Relaxed structures: Fm-3m K2O(110) on I41/amd HfSiO4(101)

2 cells of K2O(110) on 2 of HfSiO4(101), with [001] along [010]; the film is strained by +3.6% and −1.0% in the plane and +0.0% along its normal. The learned potential PET-MAD placed the film on the substrate, for up to three pairs of terminations. DFT then relaxed up to 6 Å on each side of the interface, with the rest of the substrate held and the rest of the film rigid, and the same atoms of each slab alone.

The interface (20 Hf, 36 K, 98 O and 20 Si atoms), relaxed in r2SCAN+rVV10:
174
Lattice="-3.8999 5.2712 0 -7.1246 -5.2712 0 0 0 53.76" pbc="T T F"
O -7.156 -3.673 6.662
O -9.506 -0.499 6.661
O -3.993 -0.499 6.661
O -5.543 1.598 6.662
Hf -8.136 -1.942 6.832
Hf -2.623 -1.941 6.832
O -8.148 2.126 7.121
O -2.636 2.126 7.121
Si -10.746 0.205 7.402
Si -5.234 0.205 7.402
O -6.575 -0.786 7.479
O -1.063 -0.786 7.479
Si -4.17 -3.084 8.699
Si -2.558 2.187 8.699
O -8.348 -2.097 8.845
O -2.836 -2.097 8.845
O -6.721 -4.971 9.081
O -5.108 0.3 9.081
O -5.437 -2.504 9.509
O -7.887 0.805 9.509
O -2.375 0.805 9.509
O -3.824 2.768 9.509
Hf -6.819 -0.966 9.796
Hf -1.307 -0.966 9.796
Hf -5.735 -4.242 10.87
Hf -4.123 1.03 10.87
O -7.164 -2.734 11.219
O -8.611 -0.78 11.219
O -3.099 -0.78 11.219
O -5.552 2.537 11.219
O -5.858 -0.256 11.483
O -0.346 -0.256 11.483
O -4.267 -3.157 11.973
Si -8.475 -2.192 11.993
Si -2.963 -2.192 11.993
O -2.654 2.115 11.973
O -6.027 -4.459 13.115
Si -5.719 -0.153 13.096
Si -0.207 -0.153 13.096
O -4.415 0.812 13.115
O -8.336 -2.089 13.606
O -2.823 -2.089 13.606
O -5.58 -1.559 13.892
O -7.023 0.392 13.892
O -1.51 0.392 13.892
O -3.967 3.712 13.892
Hf -4.575 -3.385 14.198
Hf -2.963 1.886 14.198
Hf -7.331 -1.346 15.301
Hf -1.819 -1.346 15.301
O -6.327 -3.171 15.607
O -8.783 0.149 15.607
O -3.271 0.149 15.607
O -4.714 2.1 15.607
O -3.571 -2.642 15.894
O -1.958 2.629 15.894
Si -6.187 -4.578 16.404
O -5.879 -0.271 16.385
O -0.367 -0.271 16.385
Si -4.575 0.693 16.404
Si -8.944 -2.539 17.507
Si -3.431 -2.539 17.507
O -7.64 -1.574 17.527
O -2.127 -1.574 17.527
O -6.048 -4.475 18.017
O -4.436 0.796 18.017
O -4.735 -1.994 18.304
O -7.192 1.326 18.304
O -1.68 1.326 18.304
O -3.123 3.277 18.304
Hf -6.187 -0.5 18.61
Hf -0.675 -0.5 18.61
Hf -5.044 -3.732 19.713
Hf -3.431 1.54 19.713
O -6.496 -2.237 20.019
O -7.939 -0.286 20.019
O -2.427 -0.286 20.019
O -4.883 3.034 20.019
O -6.795 -5.027 20.305
O -5.183 0.244 20.305
O -3.592 -2.657 20.796
Si -7.8 -1.692 20.815
Si -2.288 -1.692 20.815
O -1.979 2.614 20.796
Si -6.656 -4.925 21.918
O -5.352 -3.96 21.938
Si -5.044 0.347 21.918
O -3.74 1.311 21.938
O -7.671 -1.594 22.435
O -2.155 -1.594 22.436
O -4.921 -1.079 22.676
O -6.37 0.883 22.684
O -0.849 0.887 22.686
O -3.304 4.197 22.685
Hf -3.894 -2.876 23.046
Hf -2.281 2.389 23.037
Hf -6.677 -0.851 24.101
Hf -5.047 4.416 24.107
O -5.636 -2.643 24.447
O -2.555 0.663 24.439
O -4.018 2.617 24.439
O -8.076 0.675 24.474
O -8.41 -2.122 24.795
O -2.873 -2.12 24.798
O -5.17 0.225 25.024
O -10.693 0.24 25.069
Si -5.501 -4.05 25.246
Si -3.875 1.199 25.214
Si -8.34 -2.079 26.435
Si -6.681 3.174 26.443
O -6.999 -1.116 26.563
O -5.352 4.156 26.573
O -5.435 -3.948 26.85
O -3.77 1.264 26.812
O -8.103 -3.462 27.215
Hf -5.407 0.01 27.213
O -6.423 1.785 27.191
Hf -7.056 -5.199 27.27
O -9.544 -1.395 27.25
O -3.998 -1.444 27.256
K -8.117 0.318 28.866
K -4.398 2.638 28.922
K -2.658 0.294 28.968
K -6.42 -2.464 29.074
O -5.468 0.034 29.134
O -7.092 -5.226 29.238
K -4.465 -1.133 31.315
K -9.84 -1.294 31.364
K -6.206 1.195 31.372
K -7.959 -3.931 31.477
O -7.181 -1.365 31.543
O -3.496 1.404 31.47
O -7.285 2.673 33.501
K -6.128 -2.624 33.635
O -10.852 0.019 33.638
K -8.111 0.021 33.633
K -2.587 0.018 33.632
K -4.521 2.69 33.611
K -7.924 -3.927 35.842
K -9.873 -1.291 35.842
O -7.117 -1.291 35.842
K -4.361 -1.291 35.842
K -6.311 1.345 35.842
O -3.555 1.345 35.842
K -6.142 -2.609 38.081
O -10.848 0.027 38.081
K -8.092 0.027 38.081
K -2.58 0.027 38.081
O -7.286 2.662 38.081
K -4.53 2.662 38.081
K -7.924 -3.927 40.32
K -9.873 -1.291 40.32
O -7.117 -1.291 40.32
K -4.361 -1.291 40.32
K -6.311 1.345 40.32
O -3.555 1.345 40.32
K -6.142 -2.609 42.559
O -10.848 0.027 42.559
K -8.092 0.027 42.559
K -2.58 0.027 42.559
O -7.286 2.662 42.559
K -4.53 2.662 42.559
K -7.934 -3.912 44.778
K -9.863 -1.303 44.773
K -4.372 -1.276 44.778
K -6.301 1.333 44.773
O -7.119 -1.293 44.909
O -3.556 1.342 44.909
O -10.853 0.017 46.79
O -7.29 2.653 46.79
K -6.061 -2.715 47.094
K -2.498 -0.079 47.094
K -8.159 0.124 47.097
K -4.596 2.76 47.097

The strained slab of Fm-3m K2O(110) alone (36 K and 18 O atoms), relaxed in r2SCAN+rVV10:
54
Lattice="-3.8999 5.2712 0 -7.1246 -5.2712 0 0 0 32" pbc="T T F"
K -6.063 -2.694 7.025
K -2.501 -0.058 7.025
K -8.154 0.136 7.026
K -4.592 2.772 7.026
O -10.84 0.04 7.313
O -7.278 2.675 7.313
O -7.11 -1.276 9.168
O -3.548 1.359 9.168
K -7.931 -3.893 9.325
K -9.852 -1.295 9.326
K -4.369 -1.257 9.325
K -6.29 1.341 9.326
K -6.133 -2.598 11.518
K -8.091 0.048 11.519
K -2.571 0.038 11.518
K -4.528 2.684 11.519
O -10.843 0.043 11.566
O -7.281 2.679 11.566
K -7.92 -3.909 13.751
K -9.87 -1.274 13.751
O -7.114 -1.274 13.751
K -4.357 -1.274 13.751
K -6.307 1.362 13.751
O -3.551 1.362 13.751
K -6.139 -2.592 15.99
O -10.845 0.044 15.99
K -8.089 0.044 15.99
K -2.576 0.044 15.99
O -7.282 2.68 15.99
K -4.526 2.68 15.99
K -7.92 -3.909 18.229
K -9.87 -1.274 18.229
O -7.114 -1.274 18.229
K -4.357 -1.274 18.229
K -6.307 1.362 18.229
O -3.551 1.362 18.229
K -6.139 -2.592 20.468
O -10.845 0.044 20.468
K -8.089 0.044 20.468
K -2.576 0.044 20.468
O -7.282 2.68 20.468
K -4.526 2.68 20.468
K -7.93 -3.895 22.687
K -9.859 -1.286 22.681
K -4.368 -1.259 22.687
K -6.297 1.35 22.681
O -7.115 -1.276 22.818
O -3.553 1.359 22.818
O -10.849 0.034 24.699
O -7.286 2.67 24.699
K -6.057 -2.698 25.003
K -2.495 -0.062 25.003
K -8.155 0.141 25.006
K -4.593 2.777 25.006
